Relaxed structures: amorphous Si0.7Tb0.3O1.13N0.48 on GaN

The learned potential PET-MAD made the insulator by melting and quenching. DFT then relaxed each cell, the stacks only partly.

A periodic stack with two interfaces, and hydrogen caps where the channel is cut (Ga120H18N144O58Si32Tb14), relaxed in r2SCAN:
386
Lattice="9.5674 5.5237 0 -9.5674 5.5237 0 0 0 46.7022" pbc="T T T"
Ga -1.535 2.748 0.017
Ga 3.275 5.57 0.017
Ga -1.601 8.263 0.03
Ga 0.008 0.017 0.07
Ga 4.864 2.811 0.091
Ga 1.549 8.252 0.069
Ga -6.339 5.566 0.329
N -3.175 1.888 0.646
N 0.104 1.875 0.641
N 3.209 1.888 0.625
N -7.946 4.601 0.617
N -1.595 4.596 0.59
N 1.656 4.636 0.589
N 3.197 7.425 0.623
N -1.591 10.103 0.647
N -4.757 4.619 0.662
N 4.834 4.664 0.716
N -3.137 7.336 0.718
N -0.02 7.343 0.677
Ga 1.601 4.607 2.546
Ga -3.185 1.846 2.576
Ga 0.019 1.858 2.576
Ga 3.182 1.876 2.608
Ga -4.757 4.591 2.623
Ga -1.595 4.604 2.552
Ga 4.794 4.62 2.615
Ga 7.957 4.595 2.592
Ga -3.177 7.357 2.618
Ga -0.014 7.352 2.603
Ga 3.196 7.369 2.582
Ga 1.583 10.118 2.627
N 0 0 3.237
N -4.784 2.762 3.237
N -1.595 2.762 3.237
N 1.595 2.762 3.237
N 4.784 2.762 3.237
N -6.378 5.524 3.237
N -3.189 5.524 3.237
N 0 5.524 3.237
N 3.189 5.524 3.237
N 6.378 5.524 3.237
N -1.595 8.286 3.237
N 1.595 8.286 3.237
Ga 0 0 5.194
Ga -4.784 2.762 5.194
Ga -1.595 2.762 5.194
Ga 1.595 2.762 5.194
Ga 4.784 2.762 5.194
Ga -6.378 5.524 5.194
Ga -3.189 5.524 5.194
Ga 0 5.524 5.194
Ga 3.189 5.524 5.194
Ga 6.378 5.524 5.194
Ga -1.595 8.286 5.194
Ga 1.595 8.286 5.194
N -3.189 1.841 5.835
N 0 1.841 5.835
N 3.189 1.841 5.835
N -7.973 4.603 5.835
N -4.784 4.603 5.835
N -1.595 4.603 5.835
N 1.595 4.603 5.835
N 4.784 4.603 5.835
N 7.973 4.603 5.835
N -3.189 7.365 5.835
N 0 7.365 5.835
N 3.189 7.365 5.835
Ga -3.189 1.841 7.792
Ga 0 1.841 7.792
Ga 3.189 1.841 7.792
Ga -7.973 4.603 7.792
Ga -4.784 4.603 7.792
Ga -1.595 4.603 7.792
Ga 1.595 4.603 7.792
Ga 4.784 4.603 7.792
Ga 7.973 4.603 7.792
Ga -3.189 7.365 7.792
Ga 0 7.365 7.792
Ga 3.189 7.365 7.792
N 0 0 8.432
N -4.784 2.762 8.432
N -1.595 2.762 8.432
N 1.595 2.762 8.432
N 4.784 2.762 8.432
N -6.378 5.524 8.432
N -3.189 5.524 8.432
N 0 5.524 8.432
N 3.189 5.524 8.432
N 6.378 5.524 8.432
N -1.595 8.286 8.432
N 1.595 8.286 8.432
Ga 0 0 10.389
Ga -4.784 2.762 10.389
Ga -1.595 2.762 10.389
Ga 1.595 2.762 10.389
Ga 4.784 2.762 10.389
Ga -6.378 5.524 10.389
Ga -3.189 5.524 10.389
Ga 0 5.524 10.389
Ga 3.189 5.524 10.389
Ga 6.378 5.524 10.389
Ga -1.595 8.286 10.389
Ga 1.595 8.286 10.389
N -3.189 1.841 11.029
N 0 1.841 11.029
N 3.189 1.841 11.029
N -7.973 4.603 11.029
N -4.784 4.603 11.029
N -1.595 4.603 11.029
N 1.595 4.603 11.029
N 4.784 4.603 11.029
N 7.973 4.603 11.029
N -3.189 7.365 11.029
N 0 7.365 11.029
N 3.189 7.365 11.029
H -3.189 1.841 12.049
H 0 1.841 12.049
H 3.189 1.841 12.049
H -7.973 4.603 12.049
H -1.595 4.603 12.049
H 4.784 4.603 12.049
H -3.189 7.365 12.049
H 0 7.365 12.049
H 3.189 7.365 12.049
H -3.189 1.841 16.009
H 0 1.841 16.009
H 3.189 1.841 16.009
H -7.973 4.603 16.009
H -1.595 4.603 16.009
H 4.784 4.603 16.009
H -3.189 7.365 16.009
H 0 7.365 16.009
H 3.189 7.365 16.009
N -3.189 1.841 17.029
N 0 1.841 17.029
N 3.189 1.841 17.029
N -7.973 4.603 17.029
N -4.784 4.603 17.029
N -1.595 4.603 17.029
N 1.595 4.603 17.029
N 4.784 4.603 17.029
N 7.973 4.603 17.029
N -3.189 7.365 17.029
N 0 7.365 17.029
N 3.189 7.365 17.029
Ga 0 0 17.669
Ga -4.784 2.762 17.669
Ga -1.595 2.762 17.669
Ga 1.595 2.762 17.669
Ga 4.784 2.762 17.669
Ga -6.378 5.524 17.669
Ga -3.189 5.524 17.669
Ga 0 5.524 17.669
Ga 3.189 5.524 17.669
Ga 6.378 5.524 17.669
Ga -1.595 8.286 17.669
Ga 1.595 8.286 17.669
N 0 0 19.626
N -4.784 2.762 19.626
N -1.595 2.762 19.626
N 1.595 2.762 19.626
N 4.784 2.762 19.626
N -6.378 5.524 19.626
N -3.189 5.524 19.626
N 0 5.524 19.626
N 3.189 5.524 19.626
N 6.378 5.524 19.626
N -1.595 8.286 19.626
N 1.595 8.286 19.626
Ga -3.189 1.841 20.266
Ga 0 1.841 20.266
Ga 3.189 1.841 20.266
Ga -7.973 4.603 20.266
Ga -4.784 4.603 20.266
Ga -1.595 4.603 20.266
Ga 1.595 4.603 20.266
Ga 4.784 4.603 20.266
Ga 7.973 4.603 20.266
Ga -3.189 7.365 20.266
Ga 0 7.365 20.266
Ga 3.189 7.365 20.266
N -3.189 1.841 22.223
N 0 1.841 22.223
N 3.189 1.841 22.223
N -7.973 4.603 22.223
N -4.784 4.603 22.223
N -1.595 4.603 22.223
N 1.595 4.603 22.223
N 4.784 4.603 22.223
N 7.973 4.603 22.223
N -3.189 7.365 22.223
N 0 7.365 22.223
N 3.189 7.365 22.223
Ga 0 0 22.863
Ga -4.784 2.762 22.863
Ga -1.595 2.762 22.863
Ga 1.595 2.762 22.863
Ga 4.784 2.762 22.863
Ga -6.378 5.524 22.863
Ga -3.189 5.524 22.863
Ga 0 5.524 22.863
Ga 3.189 5.524 22.863
Ga 6.378 5.524 22.863
Ga -1.595 8.286 22.863
Ga 1.595 8.286 22.863
N 0 0 24.82
N -4.784 2.762 24.82
N -1.595 2.762 24.82
N 1.595 2.762 24.82
N 4.784 2.762 24.82
N -6.378 5.524 24.82
N -3.189 5.524 24.82
N 0 5.524 24.82
N 3.189 5.524 24.82
N 6.378 5.524 24.82
N -1.595 8.286 24.82
N 1.595 8.286 24.82
Ga -4.789 4.6 25.43
Ga -1.605 4.595 25.416
Ga 1.605 4.607 25.439
Ga 0.001 7.383 25.432
Ga 3.185 7.359 25.435
Ga 1.594 10.119 25.41
Ga 0.003 1.85 25.482
Ga 3.188 1.858 25.484
Ga 7.955 4.604 25.469
Ga 6.372 7.335 25.468
Ga -3.213 7.373 25.51
Ga 4.79 4.596 25.583
N -1.646 4.57 27.334
N 1.587 10.107 27.304
N -4.829 4.589 27.379
N 1.58 4.629 27.366
N 7.933 4.586 27.396
N 6.333 7.271 27.404
N -0.008 7.393 27.362
N 3.182 7.355 27.351
N -0.016 1.862 27.494
N 3.119 1.865 27.452
N -3.272 7.36 27.503
N 4.762 4.567 27.622
Ga -6.433 5.519 27.92
Ga -0.066 5.536 27.85
Ga 4.762 8.251 27.92
Ga -0.018 11.004 27.946
Ga -1.67 2.736 28.016
Ga -3.221 5.491 27.985
Ga -1.603 8.271 28.017
Ga 1.6 8.277 28.025
Ga 1.557 2.85 28.076
Ga 3.144 5.563 28.128
Ga 6.419 5.475 28.326
Ga 4.671 2.709 28.36
O -0.16 5.551 29.665
O 0.221 10.612 29.687
O -2.157 2.662 29.768
O -3.298 5.063 29.788
O -6.673 5.468 29.816
N 2.726 6.011 29.941
O -1.623 8.058 29.852
O 4.751 8.237 29.91
N 1.961 8.515 29.876
O 1.648 3.68 30.029
N 6.827 5.152 30.191
N -5.44 7.903 30.212
Si -3.355 3.517 30.422
Si 1.549 10.052 30.351
Si 1.239 5.295 30.488
Si 3.181 7.555 30.565
Si -2.317 9.123 30.857
Si 2.856 3.158 31.134
Si -5.956 6.424 31.068
Tb -1.817 5.879 31.513
O -0.486 1.111 31.737
N 2.227 1.712 31.746
Si 7.616 5.906 31.68
O -2.926 3.879 31.904
O -8.095 4.769 31.938
O 0.547 5.5 31.936
O -3.047 7.909 31.855
O -5.258 5.442 32.08
O 3.448 7.595 32.122
O 3.059 4.315 32.24
N -1.71 9.853 32.307
Si 0.954 0.777 32.494
O 6.573 6.722 32.609
Si -2.664 8.827 33.256
Tb 4.547 6.151 33.5
Tb -6.533 4.121 33.736
O -1.915 5.312 33.694
O -0.22 2.96 33.807
Tb 1.38 4.526 33.83
Tb -2.475 3.092 33.952
O 5.575 3.781 34.031
N -8.463 6.119 34.13
O -1.729 7.827 34.09
O 1.453 8.323 34.237
O 4.86 8.174 34.317
O 2.691 6.069 34.801
Si -1.51 6.4 34.823
Si 0.558 1.974 34.893
O 0.114 6.159 35.032
Si 1.5 7.136 35.27
N 1.709 3.043 35.567
O -6.219 4.295 35.913
O -0.669 1.788 36.028
O 5.965 6.346 36.148
Tb -3.909 8.234 36.093
O -2.202 9.543 36.124
O -2.766 3.74 36.163
N -2.487 6.467 36.199
Tb 4.789 8.241 36.536
O 1.552 7.43 36.829
Si 6.854 5.273 36.94
Si 2.275 2.677 37.079
Si -2.814 5.081 37.097
O -5.86 7.4 37.071
Si -0.407 1.552 37.602
O 1.243 1.335 37.684
Tb -6.63 5.294 37.672
O 5.685 4.409 37.926
N -4.287 4.928 37.929
N 8.067 5.868 38.036
O 2.223 3.726 38.277
O -1.586 5.096 38.278
Tb 0.121 7.449 38.437
O -0.585 2.758 38.706
N 4.191 8.088 38.979
O 1.59 9.07 39.031
Si -4.507 4.045 39.324
O -1.161 8.968 39.263
Si -1.475 3.897 39.374
Si 5.584 4.151 39.532
Si 8.252 4.992 39.504
O -3.776 8.131 39.861
Si 2.849 8.668 39.931
N -3.041 3.459 40.051
O 0.897 6.247 40.07
O 4.261 4.767 40.248
O 6.718 5.181 40.199
N -5.851 4.667 40.282
O -0.242 0.271 40.383
Tb 2.283 3.576 40.377
Tb 5.124 6.84 40.737
O -0.989 4.459 40.865
O -3.317 5.893 41.047
Si -4.064 7.348 41.284
Si -2.587 4.49 41.426
N -5.803 7.316 41.401
N 2.748 7.702 41.374
Si 1.491 6.516 41.531
O 0.869 2.369 41.614
Si -6.254 5.702 41.654
Si 0.412 0.812 41.775
O 1.886 5.04 42.166
N -7.839 5.346 42.203
O 0.47 7.305 42.67
N -3.502 8.054 42.666
O -0.915 0.96 42.768
O 4.914 6.212 42.759
N -2.736 3.84 42.91
O -5.402 4.851 42.932
Tb 2.346 8.969 43.248
Tb 0.14 3.722 43.412
Tb 4.02 3.838 43.492
Si -4.028 4.369 43.843
Si -3.297 7.46 44.21
Si -1.349 0.915 44.338
Si 5.119 6.722 44.27
Si -0.045 7.123 44.254
N -4.772 2.922 44.673
O 1.966 3.12 44.666
N 0.027 5.556 44.748
O -1.569 7.794 44.738
N -3.595 5.777 44.771
N 6.617 6.069 44.811
O -1.072 2.469 44.906
O 1.085 8.175 44.936
O 9.332 5.455 44.982
O 3.887 5.816 44.964
N -4.293 8.526 45.05
Ga 1.676 2.832 46.484
Ga -4.765 2.817 46.642
Ga 0.019 5.493 46.614
Ga 6.412 5.536 46.647
Ga -3.183 5.563 46.619

A periodic stack with two interfaces, and hydrogen caps where the channel is cut (Ga120H18N144O58Si32Tb14), relaxed in r2SCAN:
386
Lattice="9.5674 5.5237 0 -9.5674 5.5237 0 0 0 46.6503" pbc="T T T"
Ga 6.372 5.513 0.023
Ga -1.576 8.26 0.05
Ga -4.754 2.802 0.063
Ga -3.167 5.55 0.051
Ga -6.386 5.552 0.164
Ga 3.227 5.563 0.155
N 0.062 1.868 0.588
N 3.221 1.901 0.607
N -8.007 4.633 0.625
N -1.556 4.605 0.575
N 4.799 4.573 0.625
N -3.187 1.842 0.66
N -4.76 4.629 0.708
N 1.614 4.63 0.671
N -3.19 7.359 0.699
N 0.038 7.36 0.651
N 3.218 7.415 0.663
N -1.621 10.099 0.68
Ga -3.188 1.841 2.596
Ga 0.012 1.844 2.555
Ga 3.198 1.866 2.573
Ga -4.775 4.605 2.633
Ga -1.588 4.601 2.564
Ga 1.59 4.602 2.61
Ga 4.795 4.588 2.583
Ga -3.196 7.369 2.605
Ga 0.006 7.363 2.589
Ga 3.19 7.38 2.604
Ga -1.6 10.121 2.603
Ga 1.578 10.126 2.584
N 0 0 3.237
N -4.784 2.762 3.237
N -1.595 2.762 3.237
N 1.595 2.762 3.237
N 4.784 2.762 3.237
N -6.378 5.524 3.237
N -3.189 5.524 3.237
N 0 5.524 3.237
N 3.189 5.524 3.237
N 6.378 5.524 3.237
N -1.595 8.286 3.237
N 1.595 8.286 3.237
Ga 0 0 5.194
Ga -4.784 2.762 5.194
Ga -1.595 2.762 5.194
Ga 1.595 2.762 5.194
Ga 4.784 2.762 5.194
Ga -6.378 5.524 5.194
Ga -3.189 5.524 5.194
Ga 0 5.524 5.194
Ga 3.189 5.524 5.194
Ga 6.378 5.524 5.194
Ga -1.595 8.286 5.194
Ga 1.595 8.286 5.194
N -3.189 1.841 5.835
N 0 1.841 5.835
N 3.189 1.841 5.835
N -7.973 4.603 5.835
N -4.784 4.603 5.835
N -1.595 4.603 5.835
N 1.595 4.603 5.835
N 4.784 4.603 5.835
N 7.973 4.603 5.835
N -3.189 7.365 5.835
N 0 7.365 5.835
N 3.189 7.365 5.835
Ga -3.189 1.841 7.792
Ga 0 1.841 7.792
Ga 3.189 1.841 7.792
Ga -7.973 4.603 7.792
Ga -4.784 4.603 7.792
Ga -1.595 4.603 7.792
Ga 1.595 4.603 7.792
Ga 4.784 4.603 7.792
Ga 7.973 4.603 7.792
Ga -3.189 7.365 7.792
Ga 0 7.365 7.792
Ga 3.189 7.365 7.792
N 0 0 8.432
N -4.784 2.762 8.432
N -1.595 2.762 8.432
N 1.595 2.762 8.432
N 4.784 2.762 8.432
N -6.378 5.524 8.432
N -3.189 5.524 8.432
N 0 5.524 8.432
N 3.189 5.524 8.432
N 6.378 5.524 8.432
N -1.595 8.286 8.432
N 1.595 8.286 8.432
Ga 0 0 10.389
Ga -4.784 2.762 10.389
Ga -1.595 2.762 10.389
Ga 1.595 2.762 10.389
Ga 4.784 2.762 10.389
Ga -6.378 5.524 10.389
Ga -3.189 5.524 10.389
Ga 0 5.524 10.389
Ga 3.189 5.524 10.389
Ga 6.378 5.524 10.389
Ga -1.595 8.286 10.389
Ga 1.595 8.286 10.389
N -3.189 1.841 11.029
N 0 1.841 11.029
N 3.189 1.841 11.029
N -7.973 4.603 11.029
N -4.784 4.603 11.029
N -1.595 4.603 11.029
N 1.595 4.603 11.029
N 4.784 4.603 11.029
N 7.973 4.603 11.029
N -3.189 7.365 11.029
N 0 7.365 11.029
N 3.189 7.365 11.029
H -3.189 1.841 12.049
H 0 1.841 12.049
H 3.189 1.841 12.049
H -7.973 4.603 12.049
H -1.595 4.603 12.049
H 4.784 4.603 12.049
H -3.189 7.365 12.049
H 0 7.365 12.049
H 3.189 7.365 12.049
H -3.189 1.841 16.009
H 0 1.841 16.009
H 3.189 1.841 16.009
H -7.973 4.603 16.009
H -1.595 4.603 16.009
H 4.784 4.603 16.009
H -3.189 7.365 16.009
H 0 7.365 16.009
H 3.189 7.365 16.009
N -3.189 1.841 17.029
N 0 1.841 17.029
N 3.189 1.841 17.029
N -7.973 4.603 17.029
N -4.784 4.603 17.029
N -1.595 4.603 17.029
N 1.595 4.603 17.029
N 4.784 4.603 17.029
N 7.973 4.603 17.029
N -3.189 7.365 17.029
N 0 7.365 17.029
N 3.189 7.365 17.029
Ga 0 0 17.669
Ga -4.784 2.762 17.669
Ga -1.595 2.762 17.669
Ga 1.595 2.762 17.669
Ga 4.784 2.762 17.669
Ga -6.378 5.524 17.669
Ga -3.189 5.524 17.669
Ga 0 5.524 17.669
Ga 3.189 5.524 17.669
Ga 6.378 5.524 17.669
Ga -1.595 8.286 17.669
Ga 1.595 8.286 17.669
N 0 0 19.626
N -4.784 2.762 19.626
N -1.595 2.762 19.626
N 1.595 2.762 19.626
N 4.784 2.762 19.626
N -6.378 5.524 19.626
N -3.189 5.524 19.626
N 0 5.524 19.626
N 3.189 5.524 19.626
N 6.378 5.524 19.626
N -1.595 8.286 19.626
N 1.595 8.286 19.626
Ga -3.189 1.841 20.266
Ga 0 1.841 20.266
Ga 3.189 1.841 20.266
Ga -7.973 4.603 20.266
Ga -4.784 4.603 20.266
Ga -1.595 4.603 20.266
Ga 1.595 4.603 20.266
Ga 4.784 4.603 20.266
Ga 7.973 4.603 20.266
Ga -3.189 7.365 20.266
Ga 0 7.365 20.266
Ga 3.189 7.365 20.266
N -3.189 1.841 22.223
N 0 1.841 22.223
N 3.189 1.841 22.223
N -7.973 4.603 22.223
N -4.784 4.603 22.223
N -1.595 4.603 22.223
N 1.595 4.603 22.223
N 4.784 4.603 22.223
N 7.973 4.603 22.223
N -3.189 7.365 22.223
N 0 7.365 22.223
N 3.189 7.365 22.223
Ga 0 0 22.863
Ga -4.784 2.762 22.863
Ga -1.595 2.762 22.863
Ga 1.595 2.762 22.863
Ga 4.784 2.762 22.863
Ga -6.378 5.524 22.863
Ga -3.189 5.524 22.863
Ga 0 5.524 22.863
Ga 3.189 5.524 22.863
Ga 6.378 5.524 22.863
Ga -1.595 8.286 22.863
Ga 1.595 8.286 22.863
N 0 0 24.82
N -4.784 2.762 24.82
N -1.595 2.762 24.82
N 1.595 2.762 24.82
N 4.784 2.762 24.82
N -6.378 5.524 24.82
N -3.189 5.524 24.82
N 0 5.524 24.82
N 3.189 5.524 24.82
N 6.378 5.524 24.82
N -1.595 8.286 24.82
N 1.595 8.286 24.82
Ga -0.008 1.837 25.448
Ga 1.582 4.612 25.372
Ga 4.788 4.592 25.433
Ga -7.968 4.619 25.507
Ga -4.799 4.613 25.492
Ga -1.59 4.61 25.492
Ga -6.361 7.353 25.456
Ga -3.194 7.351 25.488
Ga 0.004 7.38 25.471
Ga 3.176 7.357 25.467
Ga 6.376 7.357 25.459
Ga -1.592 10.126 25.459
N 1.534 4.602 27.266
N 0.01 1.862 27.44
N 4.789 4.544 27.356
N -4.848 4.585 27.449
N 7.971 4.609 27.393
N -7.987 4.676 27.444
N 3.157 7.286 27.434
N 6.367 7.34 27.413
N -6.362 7.37 27.423
N -0.003 7.421 27.407
N -1.568 4.617 27.463
N -3.222 7.295 27.461
Ga 1.632 2.802 27.797
Ga 3.171 5.398 27.938
Ga 4.737 8.245 27.94
Ga 6.357 5.479 28.034
Ga 0.042 5.587 28.041
Ga -1.607 8.276 28.035
Ga -1.59 2.762 28.074
Ga -3.216 5.44 28.124
Ga 9.532 5.534 28.059
Ga -4.792 8.264 28.069
Ga 1.581 8.327 28.138
Ga -6.406 5.538 28.3
O 2.902 4.515 29.559
O 0.657 5.928 29.725
O 6.167 4.983 29.782
O -1.864 8.31 29.832
O -0.26 0.234 29.943
N -1.823 2.545 29.947
O -3.286 4.843 29.887
O 4.831 8.137 29.908
N 2.032 8.811 29.855
N -6.425 6.102 30.085
O -4.515 8.12 30.116
Si -3.238 3.358 30.466
Si 1.935 5.389 30.534
Si -3.124 9.076 30.458
Si 3.268 8.096 30.678
Si -0.967 1.407 30.877
O 2.906 6.581 31.128
Si -5.525 7.094 31.058
Tb -8.087 4.939 31.31
O 0.436 1.93 31.649
O 1.382 4.457 31.722
O -6.051 3.597 31.932
O 3.012 2.423 32.003
O -3.355 3.094 32.057
N 7.559 6.281 32.085
O -2.944 9.214 32.057
O -4.507 6.496 32.233
Si 1.527 2.971 32.309
O -0.309 9.776 32.622
Si 7.718 4.693 32.767
Si 6.409 7.216 32.901
O 4.964 6.482 33.13
Si -6.224 3.872 33.541
O -7.498 4.829 33.62
Si -4.102 6.056 33.731
O 1.314 3.14 33.898
N -2.512 5.377 34.005
O 2.936 7.951 34.135
N -4.832 4.531 34.261
O 7.342 4.761 34.332
O 0.194 5.505 34.325
Si 3.84 6.596 34.315
N -2.733 2.316 34.422
Si -3.202 3.946 34.618
Si 1.441 4.546 34.723
N 2.913 5.323 34.723
O -1.266 7.733 34.673
Si -1.204 6.134 34.873
Tb 0.269 9.454 34.856
O -4.417 7.063 34.974
Tb -3.223 8.844 35.647
O 4.674 6.964 35.749
Si 6.25 7.434 36.022
O 0.166 0.195 36.111
O 1.31 4.177 36.319
N -3.246 3.692 36.373
N -1.419 5.859 36.538
O 1.451 8.153 36.771
O -1.351 9.336 36.788
Tb -4.753 5.578 36.912
O 4.621 4.184 37.055
Si 8.499 5.453 37.09
Tb 2.995 5.749 37.072
N 6.953 6.337 37.065
Si -2.034 4.534 37.331
O -0.836 3.532 37.872
Si 0.838 3.869 37.874
N -3.6 7.594 37.946
Tb -0.503 7.598 37.938
O -6.444 4.577 37.96
Si 2.289 8.66 38.13
O 1.454 2.47 38.304
Si 5.168 3.527 38.437
O 3.302 7.434 38.552
N -2.963 4.942 38.705
N 1.198 5.307 38.7
N 8.632 5.64 38.757
Si 6.989 6.039 38.887
O 6.059 4.69 39.17
N 1.012 8.842 39.246
Tb -8.392 6.118 39.262
Si -3.228 6.535 39.263
O 3.957 3.195 39.473
N -2.981 1.745 39.971
O -1.815 7.165 39.958
Tb -1.36 3.471 40.143
N -4.475 6.349 40.33
Tb 2.198 6.237 40.552
Si -5.582 7.575 40.664
O -0.076 1.851 40.784
Tb -4.927 4.127 40.796
O -6.939 6.727 40.942
Si 1.083 8.937 40.954
N 2.643 8.488 41.405
O 0.397 10.377 41.361
Si -1.29 6.834 41.506
O 0.135 7.639 41.536
O -0.977 5.239 41.573
Si 6.472 7.13 41.671
O -2.916 3.283 41.943
Si -0.162 0.771 42.011
O 4.222 2.892 42.032
O 5.033 6.623 42.239
N 7.737 6.262 42.521
N 2.337 5.292 42.611
O -2.425 7.173 42.622
O -5.215 4.921 42.787
O 0.809 1.234 43.169
Tb 4.716 4.621 43.343
Tb -6.686 7.041 43.308
Tb 3.087 7.658 43.505
Tb -1.601 4.354 43.651
Si 1.849 4.821 44.146
Si -3.013 7.279 44.215
Si -4.834 4.795 44.342
Si 7.739 6.389 44.274
N -4.401 8.191 44.588
N -1.715 2.5 44.73
O 2.074 3.25 44.711
O 0.331 5.194 44.735
N -3.316 5.556 44.711
O -4.872 3.231 44.841
O 6.286 5.694 44.79
O 1.644 8.269 44.816
O 8.889 5.444 44.91
O 3.156 5.598 44.936
O -6.112 5.604 44.983
O -1.655 7.703 44.969
Ga -4.71 8.267 46.489
Ga -1.581 2.731 46.577
Ga 1.65 2.828 46.601
Ga 9.514 5.523 46.613
Ga 0.05 5.551 46.636
Ga 1.594 8.314 46.59
